Relaxed structures from a DFT study of C on As's site at the As core of the Lomer edge dislocation in GaAs (F-43m)

They can include metastable forms and reference structures, such as a clean host or a free molecule. Learned potentials proposed many of the starting structures, and made any amorphous part.

The defect in the dipole's cell (As279CGa280, charge -1), relaxed in r2SCAN:
560
Lattice="19.9079 -20.1493 -2.0116 19.9108 20.1493 1.9971 0 0 16.0337" pbc="T T T"
Ga 19.915 -17.999 -0.006
As 22.025 -16.567 -0.008
As 18.027 -16.515 -0.007
Ga 24.431 -12.281 -0.009
Ga 20.439 -12.249 -0.007
Ga 16.545 -12.139 -0.006
Ga 12.638 -12.007 -0.005
As 26.511 -10.88 -0.01
As 18.533 -10.752 -0.006
As 22.453 -10.81 -0.009
As 10.615 -10.695 -0.004
As 14.632 -10.686 -0.006
Ga 8.633 -6.682 -0.003
Ga 12.597 -6.681 -0.005
Ga 16.493 -6.573 -0.005
Ga 20.37 -6.474 -0.008
Ga 24.384 -6.46 -0.009
Ga 28.473 -6.367 -0.01
Ga 32.578 -6.367 -0.011
As 10.615 -5.366 -0.004
As 6.728 -5.228 -0.003
As 14.502 -5.228 -0.005
As 18.352 -5.043 -0.007
As 22.32 -5.024 -0.008
As 26.362 -4.964 -0.008
As 34.688 -4.964 -0.011
As 30.525 -4.841 -0.01
Ga 9.398 -1.24 -0.004
Ga 11.833 -1.24 -0.003
Ga 5.549 -0.824 -0.001
Ga 15.681 -0.824 -0.006
Ga 1.533 -0.742 0.001
Ga 19.698 -0.742 -0.006
Ga 23.741 -0.69 -0.006
Ga 37.31 -0.689 -0.011
Ga 27.855 -0.563 0.007
Ga 33.197 -0.563 0.006
As 19.547 -19.405 1.998
Ga 18.279 -15.098 1.994
Ga 22.251 -15.141 1.995
As 20.322 -13.674 1.995
As 24.343 -13.736 1.995
As 16.475 -13.513 1.999
Ga 18.53 -9.36 1.998
Ga 22.456 -9.363 1.995
Ga 26.502 -9.388 1.994
Ga 30.525 -9.396 1.993
Ga 10.615 -9.347 1.99
Ga 14.62 -9.347 1.999
As 8.609 -8.024 2
As 12.621 -8.023 1.998
As 16.571 -7.942 2
As 20.47 -7.898 1.997
As 24.466 -7.923 1.995
As 28.513 -7.868 1.994
Ga 10.615 -4.034 2
Ga 6.845 -3.867 2.002
Ga 14.387 -3.867 2
Ga 18.161 -3.629 1.998
Ga 22.137 -3.592 1.996
Ga 26.235 -3.502 1.994
Ga 34.816 -3.503 1.992
Ga 30.526 -3.341 1.993
As 8.791 -2.515 2.001
As 12.44 -2.516 2.001
As 5.12 -2.218 2.003
As 16.111 -2.217 1.998
As 20.05 -2.151 1.997
As 24.064 -2.113 1.996
As 36.986 -2.113 1.991
As 28.233 -2.002 1.994
As 32.818 -2.002 1.993
Ga 8.176 1.909 2.002
Ga 13.055 1.909 1.999
Ga 4.038 2.098 2.004
Ga 17.194 2.099 1.998
Ga 21.225 2.15 1.997
Ga 25.204 2.215 1.996
Ga 35.849 2.216 1.991
Ga 29.01 2.958 1.994
Ga 32.042 2.959 1.993
As 10.616 3.107 2.001
As 6.232 3.467 2.002
As 14.999 3.467 1.999
As 19.115 3.583 1.998
As 23.113 3.633 1.997
As 26.833 3.951 1.994
As 34.218 3.951 1.993
C 30.526 4.201 1.993
Ga 8.6 7.722 2.001
Ga 12.633 7.722 2
Ga 16.71 7.868 1.999
Ga 20.703 7.9 1.997
Ga 24.596 8.009 1.995
Ga 28.504 8.142 1.994
As 10.617 9.247 2.001
As 14.63 9.269 2
As 18.688 9.338 1.998
As 22.608 9.397 1.996
As 26.509 9.462 1.995
Ga 24.648 13.576 1.995
Ga 16.759 13.689 1.999
Ga 20.772 13.675 1.998
As 18.822 15.125 1.998
As 22.79 15.105 1.997
Ga 30.526 5.328 3.628
As 29.29 1.418 3.95
As 31.762 1.418 3.948
Ga 19.942 -18.002 4.001
As 22.04 -16.565 4
As 18.067 -16.511 4.001
Ga 20.435 -12.25 3.999
Ga 24.43 -12.281 3.999
Ga 16.539 -12.143 4.001
Ga 12.591 -12.046 3.956
As 26.51 -10.88 3.998
As 18.527 -10.754 4.002
As 22.45 -10.811 3.999
As 10.615 -10.687 3.996
As 14.602 -10.721 3.983
Ga 8.635 -6.684 4.004
Ga 12.596 -6.683 4.002
Ga 16.494 -6.573 4.004
Ga 20.369 -6.475 4.001
Ga 24.384 -6.46 3.999
Ga 28.473 -6.367 3.998
Ga 32.578 -6.367 3.997
As 10.615 -5.366 4.005
As 6.729 -5.23 4.006
As 14.501 -5.23 4.004
As 18.352 -5.043 4.003
As 22.32 -5.025 4
As 26.362 -4.964 3.997
As 34.688 -4.964 3.995
As 30.525 -4.841 3.997
Ga 9.398 -1.241 4.005
Ga 11.833 -1.241 4.006
Ga 5.549 -0.825 4.008
Ga 15.681 -0.824 4.003
Ga 1.534 -0.743 4.008
Ga 19.697 -0.743 4.001
Ga 23.741 -0.69 3.998
Ga 37.31 -0.689 3.993
Ga 27.855 -0.563 3.982
Ga 33.196 -0.563 3.98
As 7.748 0.527 4.007
As 13.482 0.527 4.004
As 3.673 0.693 4.009
As 17.557 0.693 4.002
As 21.592 0.744 4.001
As 25.634 0.821 4.002
As 35.417 0.822 3.997
Ga 10.616 4.634 4.004
Ga 6.4 4.911 4.006
Ga 14.833 4.911 4.003
Ga 18.89 5.008 4.001
Ga 22.862 5.051 3.997
Ga 26.687 5.324 3.986
Ga 34.364 5.325 3.984
As 8.58 6.215 4.005
As 12.652 6.215 4.004
As 16.797 6.412 4.002
As 20.819 6.474 4
As 24.666 6.635 4
As 28.596 6.755 3.952
As 32.456 6.755 3.95
Ga 14.64 10.761 4.004
Ga 18.686 10.785 4.003
Ga 22.612 10.789 4
Ga 26.521 10.801 4
As 16.676 12.226 4.003
As 24.57 12.207 4.001
As 12.629 12.281 4.004
As 20.671 12.251 4.002
Ga 22.981 16.52 4.002
Ga 19.005 16.558 4.003
As 21.092 17.998 4.001
As 30.526 4.316 5.884
As 19.552 -19.404 6.006
Ga 18.287 -15.095 6.005
Ga 22.255 -15.14 6.004
As 20.327 -13.672 6.005
As 24.346 -13.735 6.004
As 16.473 -13.52 6.006
Ga 10.615 -9.351 6.003
Ga 14.607 -9.368 5.991
Ga 18.527 -9.363 6.006
Ga 22.454 -9.363 6.003
Ga 26.501 -9.388 6.002
Ga 30.525 -9.396 6.002
As 8.61 -8.029 6.006
As 12.62 -8.028 6.005
As 16.56 -7.956 6.001
As 20.468 -7.899 6.005
As 24.465 -7.923 6.003
As 28.512 -7.868 6.002
Ga 10.615 -4.036 6.01
Ga 6.845 -3.87 6.01
Ga 14.386 -3.87 6.008
Ga 18.16 -3.632 6.008
Ga 22.136 -3.591 6.004
Ga 26.237 -3.497 5.996
Ga 34.814 -3.498 5.994
Ga 30.526 -3.338 5.999
As 8.791 -2.516 6.01
As 12.439 -2.518 6.01
As 5.121 -2.219 6.012
As 16.11 -2.218 6.007
As 20.048 -2.152 6.006
As 24.063 -2.111 6.002
As 36.986 -2.111 5.998
As 28.235 -1.991 5.988
As 32.815 -1.991 5.986
Ga 8.181 1.909 6.011
Ga 13.051 1.909 6.007
Ga 4.05 2.098 6.012
Ga 17.183 2.098 6.006
Ga 21.198 2.147 6.005
Ga 25.144 2.215 6.003
Ga 35.907 2.216 5.997
Ga 28.818 2.698 5.987
Ga 32.234 2.698 5.985
As 10.616 3.108 6.009
As 6.238 3.468 6.011
As 14.993 3.467 6.007
As 19.1 3.584 6.006
As 23.073 3.637 6.005
As 26.781 3.939 5.992
As 34.27 3.94 5.99
Ga 8.6 7.722 6.009
Ga 12.634 7.722 6.008
Ga 16.712 7.868 6.006
Ga 20.707 7.899 6.004
Ga 24.602 8.006 6.002
Ga 28.55 8.103 5.955
As 10.617 9.247 6.009
As 14.631 9.269 6.008
As 18.691 9.338 6.006
As 22.614 9.395 6.005
As 26.539 9.427 5.984
Ga 24.648 13.576 6.005
Ga 16.759 13.689 6.007
Ga 20.772 13.674 6.006
As 18.822 15.125 6.007
As 22.789 15.105 6.006
Ga 30.526 5.549 7.95
Ga 19.945 -18.003 8.01
As 22.042 -16.565 8.009
As 18.07 -16.511 8.01
Ga 24.431 -12.28 8.008
Ga 20.438 -12.248 8.01
Ga 16.54 -12.147 8.011
Ga 12.621 -12.002 8.012
As 26.511 -10.879 8.007
As 18.528 -10.756 8.011
As 22.453 -10.809 8.009
As 10.615 -10.684 8.013
As 14.626 -10.694 8.011
Ga 8.634 -6.691 8.014
Ga 12.597 -6.69 8.012
Ga 16.484 -6.588 8.011
Ga 20.368 -6.475 8.009
Ga 24.383 -6.458 8.005
Ga 28.472 -6.367 8.005
Ga 32.579 -6.367 8.004
As 10.615 -5.373 8.013
As 6.731 -5.234 8.014
As 14.499 -5.234 8.012
As 18.343 -5.053 8.01
As 22.318 -5.024 8.008
As 26.362 -4.96 8.002
As 34.688 -4.961 8
As 30.525 -4.841 8.002
Ga 9.398 -1.241 8.013
Ga 11.833 -1.241 8.013
Ga 5.551 -0.825 8.015
Ga 15.679 -0.825 8.011
Ga 1.537 -0.744 8.016
Ga 19.694 -0.743 8.009
Ga 23.735 -0.693 8.007
Ga 37.315 -0.692 8.003
Ga 27.833 -0.604 8.004
Ga 33.218 -0.603 8.002
As 7.749 0.527 8.015
As 13.481 0.527 8.011
As 3.676 0.693 8.017
As 17.554 0.693 8.01
As 21.587 0.745 8.009
As 25.628 0.822 8.007
As 35.424 0.823 8.002
As 29.285 1.364 8.002
As 31.767 1.365 8
Ga 10.616 4.635 8.013
Ga 6.401 4.912 8.015
Ga 14.831 4.911 8.011
Ga 18.886 5.009 8.01
Ga 22.854 5.053 8.008
Ga 26.683 5.3 7.999
Ga 34.369 5.3 7.997
As 8.581 6.216 8.014
As 12.651 6.216 8.013
As 16.795 6.414 8.011
As 20.814 6.477 8.01
As 24.668 6.629 8.007
As 28.525 6.823 7.997
As 32.527 6.824 7.996
Ga 14.641 10.761 8.012
Ga 18.688 10.785 8.01
Ga 22.615 10.787 8.008
Ga 26.534 10.78 7.991
As 16.677 12.225 8.011
As 20.673 12.25 8.01
As 24.582 12.194 8.002
As 12.63 12.281 8.012
Ga 22.982 16.517 8.012
Ga 19.006 16.558 8.01
As 21.094 17.997 8.01
As 19.553 -19.405 10.014
Ga 18.287 -15.095 10.015
Ga 22.255 -15.141 10.014
As 20.327 -13.672 10.014
As 24.346 -13.735 10.012
As 16.473 -13.52 10.017
Ga 10.615 -9.351 10.023
Ga 14.607 -9.368 10.032
Ga 18.527 -9.362 10.015
Ga 22.456 -9.361 10.013
Ga 26.502 -9.386 10.012
Ga 30.525 -9.394 10.01
As 8.61 -8.029 10.022
As 12.62 -8.028 10.02
As 16.56 -7.955 10.022
As 20.468 -7.899 10.013
As 24.466 -7.92 10.012
As 28.512 -7.866 10.011
Ga 10.615 -4.037 10.015
Ga 6.846 -3.87 10.017
Ga 14.386 -3.87 10.016
Ga 18.159 -3.633 10.011
Ga 22.135 -3.592 10.012
Ga 26.23 -3.508 10.011
Ga 34.821 -3.509 10.009
Ga 30.526 -3.35 10.01
As 8.791 -2.517 10.016
As 12.439 -2.518 10.016
As 5.121 -2.219 10.019
As 16.109 -2.219 10.014
As 20.046 -2.153 10.012
As 24.062 -2.113 10.012
As 36.988 -2.113 10.008
As 28.229 -2.01 10.011
As 32.822 -2.01 10.009
Ga 8.181 1.909 10.019
Ga 13.05 1.909 10.016
Ga 4.051 2.098 10.021
Ga 17.181 2.098 10.014
Ga 21.195 2.146 10.013
Ga 25.137 2.209 10.013
Ga 35.915 2.209 10.007
Ga 28.8 2.691 10.011
Ga 32.252 2.691 10.01
As 10.616 3.108 10.017
As 6.239 3.468 10.019
As 14.992 3.468 10.016
As 19.098 3.584 10.014
As 23.071 3.637 10.014
As 26.772 3.937 10.011
As 34.279 3.938 10.009
As 30.526 4.293 10.01
Ga 8.6 7.723 10.018
Ga 12.633 7.722 10.017
Ga 16.71 7.868 10.016
Ga 20.704 7.901 10.014
Ga 24.601 8.001 10.012
Ga 28.52 8.146 10.011
As 10.617 9.248 10.018
As 14.63 9.27 10.017
As 18.688 9.34 10.016
As 22.613 9.394 10.013
As 26.514 9.455 10.012
Ga 24.657 13.561 10.012
Ga 16.759 13.691 10.014
Ga 20.774 13.674 10.014
As 18.823 15.125 10.014
As 22.798 15.096 10.013
Ga 19.942 -18.003 12.018
As 22.041 -16.566 12.017
As 18.067 -16.512 12.019
Ga 24.43 -12.281 12.017
Ga 20.435 -12.25 12.019
Ga 16.54 -12.143 12.021
As 26.51 -10.88 12.015
As 18.527 -10.754 12.019
As 22.451 -10.81 12.017
As 10.615 -10.687 12.03
As 14.602 -10.721 12.04
Ga 8.635 -6.684 12.024
Ga 12.596 -6.683 12.022
Ga 16.494 -6.573 12.018
Ga 20.37 -6.474 12.017
Ga 24.385 -6.458 12.018
Ga 28.472 -6.367 12.016
Ga 32.578 -6.367 12.015
As 10.615 -5.366 12.021
As 6.729 -5.23 12.022
As 14.501 -5.23 12.02
As 18.352 -5.043 12.017
As 22.32 -5.024 12.017
As 26.363 -4.96 12.02
As 34.687 -4.96 12.018
As 30.525 -4.841 12.018
Ga 9.398 -1.242 12.02
Ga 11.833 -1.242 12.021
Ga 5.551 -0.826 12.023
Ga 15.679 -0.825 12.018
Ga 1.538 -0.745 12.024
Ga 19.694 -0.745 12.017
Ga 23.735 -0.693 12.018
Ga 37.315 -0.693 12.013
Ga 27.834 -0.604 12.018
Ga 33.218 -0.604 12.016
As 7.75 0.527 12.023
As 13.481 0.527 12.019
As 3.676 0.693 12.024
As 17.555 0.693 12.018
As 21.587 0.744 12.017
As 25.628 0.822 12.018
As 35.424 0.823 12.013
As 29.285 1.364 12.02
As 31.767 1.364 12.019
Ga 10.616 4.635 12.022
Ga 6.401 4.912 12.023
Ga 14.831 4.911 12.02
Ga 18.886 5.009 12.019
Ga 22.854 5.053 12.019
Ga 26.683 5.299 12.024
Ga 34.369 5.3 12.022
As 8.581 6.216 12.022
As 12.651 6.216 12.021
As 16.795 6.413 12.02
As 20.814 6.477 12.019
As 24.668 6.629 12.018
As 28.524 6.823 12.025
As 32.527 6.824 12.023
Ga 14.64 10.763 12.021
Ga 18.686 10.787 12.02
Ga 22.614 10.787 12.017
Ga 26.534 10.781 12.033
As 16.675 12.229 12.021
As 24.581 12.194 12.022
As 12.629 12.283 12.021
As 20.673 12.25 12.018
Ga 22.983 16.516 12.015
Ga 19.007 16.557 12.019
As 21.095 17.997 12.016
Ga 12.592 -12.046 12.069
Ga 30.526 5.549 12.071
As 19.547 -19.405 14.022
Ga 18.279 -15.098 14.026
Ga 22.251 -15.141 14.023
As 20.322 -13.675 14.023
As 24.343 -13.736 14.021
As 16.475 -13.513 14.023
Ga 18.53 -9.36 14.023
Ga 22.456 -9.363 14.021
Ga 26.502 -9.388 14.02
Ga 30.525 -9.396 14.019
Ga 10.615 -9.346 14.036
Ga 14.62 -9.347 14.023
As 8.609 -8.024 14.028
As 12.621 -8.023 14.026
As 16.571 -7.941 14.022
As 20.471 -7.898 14.022
As 24.466 -7.923 14.02
As 28.512 -7.868 14.02
Ga 10.615 -4.034 14.026
Ga 6.845 -3.867 14.026
Ga 14.387 -3.867 14.025
Ga 18.161 -3.629 14.022
Ga 22.137 -3.591 14.022
Ga 26.237 -3.497 14.026
Ga 34.814 -3.498 14.024
Ga 30.526 -3.338 14.022
As 8.791 -2.515 14.025
As 12.439 -2.516 14.026
As 5.12 -2.217 14.028
As 16.111 -2.217 14.023
As 20.049 -2.15 14.023
As 24.064 -2.111 14.023
As 36.986 -2.111 14.018
As 28.236 -1.991 14.035
As 32.815 -1.991 14.033
Ga 8.18 1.909 14.027
Ga 13.051 1.909 14.024
Ga 4.05 2.098 14.029
Ga 17.183 2.098 14.022
Ga 21.198 2.146 14.022
Ga 25.144 2.215 14.023
Ga 35.907 2.215 14.018
Ga 28.817 2.698 14.035
Ga 32.234 2.698 14.034
As 10.615 3.107 14.026
As 6.238 3.467 14.027
As 14.993 3.467 14.024
As 19.1 3.584 14.023
As 23.073 3.637 14.023
As 26.781 3.939 14.031
As 34.27 3.94 14.029
Ga 8.6 7.722 14.027
Ga 12.634 7.722 14.026
Ga 16.711 7.868 14.024
Ga 20.707 7.899 14.024
Ga 24.602 8.006 14.022
As 10.617 9.247 14.026
As 14.631 9.269 14.025
As 18.69 9.338 14.024
As 22.614 9.396 14.021
As 26.539 9.427 14.04
Ga 24.648 13.577 14.019
Ga 16.758 13.691 14.027
Ga 20.772 13.675 14.022
As 18.822 15.126 14.023
As 22.789 15.106 14.021
As 30.526 4.316 14.137
Ga 28.55 8.103 14.067
As 7.748 0.527 16.032
As 13.482 0.527 16.028
As 3.673 0.693 16.033
As 17.558 0.693 16.026
As 21.593 0.744 16.026
As 25.635 0.821 16.024
As 35.417 0.822 16.019
Ga 10.616 4.634 16.031
Ga 6.4 4.911 16.032
Ga 14.833 4.911 16.029
Ga 18.889 5.008 16.028
Ga 22.862 5.05 16.03
Ga 26.687 5.325 16.036
Ga 34.365 5.325 16.035
As 8.58 6.215 16.031
As 12.652 6.215 16.03
As 16.797 6.412 16.028
As 20.819 6.474 16.028
As 24.665 6.635 16.024
Ga 14.64 10.761 16.029
Ga 18.686 10.786 16.028
Ga 22.612 10.789 16.025
Ga 26.521 10.802 16.024
As 16.676 12.226 16.029
As 24.57 12.208 16.023
As 12.629 12.281 16.03
As 20.671 12.251 16.026
Ga 22.981 16.52 16.026
Ga 19.005 16.558 16.028
As 21.092 17.999 16.027
As 29.29 1.418 16.072
As 31.762 1.418 16.071
As 28.596 6.755 16.07
As 32.456 6.755 16.069
Ga 30.526 5.328 16.391
